Relaxed crystal structures

Y3AgCu2Se6 (P31m), relaxed in r2SCAN:
{"group": "P31m", "cell": {"a": 7.165, "c": 6.517}, "sites": [["Y", "3c", 0.6639, 0, 0], ["Se", "1a", 0, 0, 0.2118], ["Se", "2b", "1/3", "2/3", 0.2354], ["Ag", "1a", 0, 0, 0.6057], ["Cu", "2b", "1/3", "2/3", 0.6107], ["Se", "3c", 0.3487, 0, 0.7346]]}

LuCuSe2 (P63mc), relaxed in r2SCAN:
{"group": "P6_3mc", "cell": {"a": 4.022, "c": 12.753}, "sites": [["Lu", "2b", "1/3", "2/3", 0], ["Se", "2a", 0, 0, 0.1167], ["Cu", "2a", 0, 0, 0.3063], ["Se", "2b", "1/3", "2/3", 0.3666]]}

LuCuSe2 (P2/m), relaxed in r2SCAN:
{"group": "P2/m", "cell": {"a": 6.928, "b": 4.008, "c": 6.42, "beta": 88.74}, "sites": [["Lu", "1a", 0, 0, 0], ["Lu", "1e", 0.5, 0.5, 0], ["Cu", "2m", 0.3397, 0, 0.6281], ["Se", "2m", 0.3268, 0, 0.2475], ["Se", "2n", 0.1694, 0.5, 0.7487]]}
